Relaxed crystal structures

Bi3InO6 (R-3), relaxed in r2SCAN:
{"group": "R-3", "cell": {"a": 10.327, "c": 10.749}, "sites": [["Bi", "18f", 0.05, 0.2571, 0.2031], ["In", "3a", 0, 0, 0], ["In", "3b", 0, 0, 0.5], ["O", "18f", 0.0202, 0.1725, 0.8715], ["O", "18f", 0.0562, 0.2017, 0.3936]]}
